Relaxed surfaces of SiCd2Te4 (I-4)

Miller indices refer to the conventional cell with roughly a = 6.2 Å, c = 11.9 Å. A slab's termination, or an adsorbate's site, needn't be the most stable one. Unless it was free, the lattice is the bulk crystal's, which may come from another functional.

A (001) slab (12 Cd, 6 Si and 24 Te atoms), relaxed in r2SCAN+rVV10 with the first 24 atoms held:
42
Lattice="6.0331 0 0 0 12.0661 0 0 0 32.0439" pbc="T T F"
Te 4.174 1.445 11.703
Te 1.859 4.588 11.703
Te 4.174 7.478 11.703
Te 1.859 10.621 11.703
Cd 0 3.017 13.078
Cd 0 9.05 13.078
Te 1.572 1.158 14.453
Te 4.461 4.875 14.453
Te 1.572 7.191 14.453
Te 4.461 10.908 14.453
Si 0 0 16.022
Cd 3.017 3.017 16.022
Si 0 6.033 16.022
Cd 3.017 9.05 16.022
Te 4.875 1.572 17.591
Te 1.158 4.461 17.591
Te 4.875 7.605 17.591
Te 1.158 10.494 17.591
Cd 3.017 0 18.966
Cd 3.017 6.033 18.966
Te 1.445 1.859 20.341
Te 4.588 4.174 20.341
Te 1.445 7.892 20.341
Te 4.588 10.208 20.341
Cd 3.017 0.001 8.287
Te 4.424 4.331 8.424
Te 1.609 7.734 8.424
Te 1.296 2.007 8.502
Te 4.737 10.059 8.502
Cd 0 6.033 10.022
Si 3.075 3.114 10.075
Si 2.959 8.952 10.075
Cd 0 0 10.16
Cd 5.928 0.17 21.939
Cd 0.105 5.863 21.939
Si 3.016 9.05 21.926
Si 3.017 3.017 22.024
Te 4.027 7.3 23.522
Te 2.006 10.799 23.523
Te 4.298 1.611 23.638
Te 1.735 4.421 23.638
Cd 0 9.049 23.688

A (100) slab (8 Cd, 4 Si and 16 Te atoms), relaxed in r2SCAN+rVV10 with the first 10 atoms held:
28
Lattice="6.0331 0 0 0 11.776 0 0 0 26.5729" pbc="T T F"
Cd 3.017 0 11.778
Si 3.017 5.888 11.778
Cd 0 8.832 11.778
Te 1.445 4.319 12.936
Te 4.875 1.569 13.223
Te 4.174 7.457 13.35
Te 1.572 10.207 13.637
Si 0 0 14.795
Cd 3.017 2.944 14.795
Cd 0 5.888 14.795
Te 4.944 1.851 7.222
Te 1.017 10.103 7.19
Cd 2.719 0.393 7.386
Si 5.874 11.758 8.635
Te 1.42 1.494 9.948
Te 4.334 10.167 9.908
Cd 0.683 4.424 10.01
Te 1.64 7.194 10.117
Te 3.984 4.153 10.196
Te 5.066 10.041 16.377
Te 1.377 1.306 16.456
Te 1.597 7.382 16.625
Cd 2.334 10.312 16.563
Te 4.716 4.279 16.665
Si 3.175 5.87 17.938
Cd 0.298 6.281 19.187
Te 2 4.215 19.383
Te 4.105 7.739 19.351

A (102) slab (10 Cd, 5 Si and 20 Te atoms), relaxed in r2SCAN+rVV10 with the first 20 atoms held:
35
Lattice="6.0331 0 0 0 16.8602 0 0 0 27.1349" pbc="T T F"
Cd 0 4.01 11.404
Si 0 8.225 11.404
Te 4.875 10.445 11.429
Cd 0 16.655 11.404
Te 4.174 1.925 11.517
Te 4.588 14.229 11.579
Te 1.445 12.572 13.197
Cd 3.017 6.066 13.511
Cd 3.017 10.281 13.511
Si 3.017 14.496 13.511
Te 1.859 16.717 13.536
Te 1.158 8.196 13.624
Te 1.572 3.64 13.686
Te 4.461 1.983 15.304
Si 0 3.907 15.618
Te 4.875 6.128 15.643
Cd 0 12.337 15.618
Cd 0 16.552 15.618
Te 4.174 14.467 15.731
Te 4.588 9.912 15.793
Te 3.897 1.979 6.873
Cd 0.226 1.905 8.085
Te 0.869 8.053 9.029
Te 1.67 16.613 9.125
Si 3.035 1.911 9.238
Te 1.694 4.089 9.159
Cd 3.154 8.991 9.949
Te 4.355 6.333 11.065
Cd 2.729 5.724 17.347
Te 1.387 8.239 17.469
Si 3.014 10.107 17.748
Te 1.107 3.611 17.828
Te 1.762 12.349 17.904
Cd 0.215 10.424 19.112
Te 3.867 9.75 20.083

A (112) slab (8 Cd, 4 Si and 16 Te atoms), relaxed in r2SCAN+rVV10 with the first 10 atoms held:
28
Lattice="7.271 0 0 0 8.5321 0 0 0 28.3845" pbc="T T F"
Si 2.265 0 11.802
Cd 5.901 2.133 11.802
Cd 2.265 4.266 11.802
Te 5.934 6.196 14.099
Te 2.403 0.293 14.285
Te 5.591 2.336 14.573
Te 2.165 3.973 14.614
Cd 7.033 0 15.257
Si 7.033 4.266 15.257
Cd 3.398 6.399 15.257
Te 3.877 6.275 7.05
Te 3.511 2.382 7.067
Te 7.193 3.746 7.387
Si 4.877 4.166 8.162
Cd 1.512 5.707 8.421
Cd 4.203 0.168 8.477
Te 1.182 1.914 10.555
Te 4.879 4.489 10.686
Te 0.83 6.595 10.992
Te 4.679 8.216 11.17
Te 3.44 1.852 17.507
Te 7.194 4.507 17.791
Te 3.043 6.652 18.131
Te 6.815 8.119 18.102
Cd 4.445 4.311 18.214
Cd 0.812 1.945 18.31
Si 4.489 0.089 19.048
Te 4.48 0.495 21.35

A (102) slab (10 Cd, 5 Si and 20 Te atoms), relaxed in r2SCAN+rVV10 with the first 7 atoms held:
35
Lattice="6.0331 0 0 0 16.8602 0 0 0 23.297" pbc="T T F"
Te 4.461 6.301 11.404
Cd 0 4.01 11.718
Si 0 8.225 11.718
Te 4.875 10.445 11.743
Cd 0 16.655 11.718
Te 4.174 1.925 11.831
Te 4.588 14.229 11.893
Te 4.306 6.156 6.509
Te 4.434 10.601 7.119
Te 4.845 14.732 7.267
Te 4.318 1.72 7.497
Cd 5.592 8.067 7.799
Cd 5.581 4.185 7.859
Si 5.644 12.582 7.931
Te 1.318 0.035 9.236
Si 2.994 1.911 9.541
Cd 3.115 14.818 9.542
Te 1.835 4.164 9.582
Cd 3.027 10.25 9.64
Te 1.541 7.899 9.712
Te 1.306 12.521 9.674
Te 1.558 12.447 13.505
Cd 2.944 6.085 13.827
Si 2.981 14.469 13.86
Te 1.874 16.747 13.886
Te 1.127 8.225 13.966
Te 1.453 3.582 14.135
Cd 3.246 10.127 14.111
Cd 5.742 12.031 15.55
Cd 5.676 16.695 15.508
Si 5.519 3.994 15.583
Te 4.62 6.147 16.123
Te 4.171 14.432 16.084
Te 4.315 10.045 16.62
Te 4.596 2.069 16.718

A (100) slab (8 Cd, 4 Si and 16 Te atoms), relaxed in r2SCAN+rVV10:
28
Lattice="6.0331 0 0 0 11.776 0 0 0 27.1469" pbc="T T F"
Te 4.516 10.661 6.743
Te 1.679 7.209 7.227
Cd 5.973 9.138 8.419
Cd 3.324 11.267 9.047
Si 2.577 6.305 9.231
Te 1.42 4.284 10.087
Te 4.848 1.532 10.43
Te 4.381 7.456 10.376
Te 1.423 10.089 10.746
Cd 3 2.932 12.037
Si 0.016 11.764 12.005
Cd 5.992 5.816 12.077
Te 4.473 10.169 13.197
Te 1.85 7.4 13.496
Te 1.167 1.512 13.651
Te 4.576 4.281 13.95
Si 3.001 5.876 15.142
Cd 0.016 8.82 15.11
Cd 3.058 11.704 15.069
Te 1.594 4.201 16.4
Te 4.201 7.42 16.717
Te 4.669 1.568 16.771
Te 1.596 10.172 17.06
Si 0.44 0.417 17.915
Cd 5.725 5.379 18.1
Cd 3.077 3.25 18.728
Te 1.337 1.321 19.92
Te 4.533 4.773 20.403

A (001) slab (16 Cd, 8 Si and 32 Te atoms), relaxed in r2SCAN+rVV10 with the first 18 atoms held:
56
Lattice="6.0331 0 0 0 12.0661 0 0 0 37.9319" pbc="T T F"
Si 0 0 16.022
Cd 3.017 3.017 16.022
Si 0 6.033 16.022
Cd 3.017 9.05 16.022
Te 4.875 1.572 17.591
Te 1.158 4.461 17.591
Te 4.875 7.605 17.591
Te 1.158 10.494 17.591
Cd 3.017 0 18.966
Cd 3.017 6.033 18.966
Te 1.445 1.859 20.341
Te 4.588 4.174 20.341
Te 1.445 7.892 20.341
Te 4.588 10.208 20.341
Cd 0 0 21.91
Si 3.017 3.017 21.91
Cd 0 6.033 21.91
Si 3.017 9.05 21.91
Cd 3.017 0.001 8.182
Te 4.378 4.349 8.188
Te 1.655 7.717 8.188
Te 1.265 1.995 8.327
Te 4.768 10.072 8.327
Cd 0 6.033 9.748
Si 3.019 3.181 9.865
Si 3.014 8.886 9.865
Cd 0 0 10.045
Te 4.106 1.514 11.478
Te 1.783 4.629 11.511
Te 4.25 7.437 11.511
Te 1.927 10.552 11.478
Cd 6.023 3.018 12.947
Cd 0.01 9.048 12.947
Te 1.55 1.175 14.408
Te 4.469 4.854 14.422
Te 1.564 7.212 14.422
Te 4.483 10.891 14.408
Te 4.185 1.461 23.516
Te 1.833 4.575 23.519
Te 4.201 7.491 23.519
Te 1.849 10.605 23.516
Cd 6.026 3.012 24.984
Cd 0.007 9.054 24.984
Te 1.505 1.138 26.403
Te 4.528 10.928 26.403
Te 4.427 4.857 26.462
Te 1.606 7.209 26.462
Cd 3.085 2.795 28.011
Si 0 6.033 28.004
Cd 2.949 9.271 28.012
Si 0 0 28.135
Te 1.008 4.285 29.603
Te 5.025 7.781 29.603
Te 4.725 1.389 29.732
Te 1.308 10.677 29.732
Cd 3.017 6.033 29.758
